Relaxed crystal structures

SnTe2 (P-3m1), relaxed in vdW-DF3-opt2:
{"group": "P-3m1", "cell": {"a": 4.358, "c": 5.678}, "sites": [["Sn", "1a", 0, 0, 0], ["Te", "2d", "1/3", "2/3", 0.3078]]}

Rh2Sn (Pnma), relaxed in vdW-DF3-opt2:
{"group": "Pnma", "cell": {"a": 5.557, "b": 4.233, "c": 8.062}, "sites": [["Rh", "4c", 0.0477, 0.25, 0.2254], ["Rh", "4c", 0.1671, 0.25, 0.5696], ["Sn", "4c", 0.1892, 0.25, 0.8988]]}

Cu2Sn (P4/nmm), relaxed in vdW-DF3-opt2:
{"group": "P4/nmm", "origin": 2, "cell": {"a": 3.906, "c": 6.272}, "sites": [["Cu", "2a", 0.75, 0.25, 0], ["Cu", "2c", 0.25, 0.25, 0.2618], ["Sn", "2c", 0.25, 0.25, 0.6857]]}

In2Sn (C2/m), relaxed in vdW-DF3-opt2:
{"group": "C2/m", "cell": {"a": 10.291, "b": 4.877, "c": 6.647, "beta": 104.48}, "sites": [["In", "4i", -0.0002, 0, 0.2496], ["In", "4i", 0.3335, 0, 0.917], ["Sn", "4i", 0.3316, 0, 0.4149]]}

Ba2Sn (Pnma), relaxed in vdW-DF3-opt2:
{"group": "Pnma", "cell": {"a": 8.468, "b": 5.641, "c": 10.593}, "sites": [["Ba", "4c", 0.021, 0.25, 0.1842], ["Ba", "4c", 0.1614, 0.25, 0.5788], ["Sn", "4c", 0.2451, 0.25, 0.8975]]}

Ta2Sn (I4/mmm), relaxed in vdW-DF3-opt2:
{"group": "I4/mmm", "cell": {"a": 3.534, "c": 9.082}, "sites": [["Ta", "4e", 0, 0, 0.3259], ["Sn", "2a", 0, 0, 0]]}

Cu2Sn (P63/mmc), relaxed in vdW-DF3-opt2:
{"group": "P6_3/mmc", "cell": {"a": 4.482, "c": 5.497}, "sites": [["Cu", "2a", 0, 0, 0], ["Cu", "2d", "1/3", "2/3", 0.75], ["Sn", "2c", "1/3", "2/3", 0.25]]}

CuAgSn (P63/mmc), relaxed in vdW-DF3-opt2:
{"group": "P6_3/mmc", "cell": {"a": 4.626, "c": 5.794}, "sites": [["Ag", "2a", 0, 0, 0], ["Cu", "2d", "1/3", "2/3", 0.75], ["Sn", "2c", "1/3", "2/3", 0.25]]}

CuAgSn (P63/mmc), relaxed in vdW-DF3-opt2:
{"group": "P6_3/mmc", "cell": {"a": 4.759, "c": 5.689}, "sites": [["Cu", "2a", 0, 0, 0], ["Ag", "2d", "1/3", "2/3", 0.75], ["Sn", "2c", "1/3", "2/3", 0.25]]}
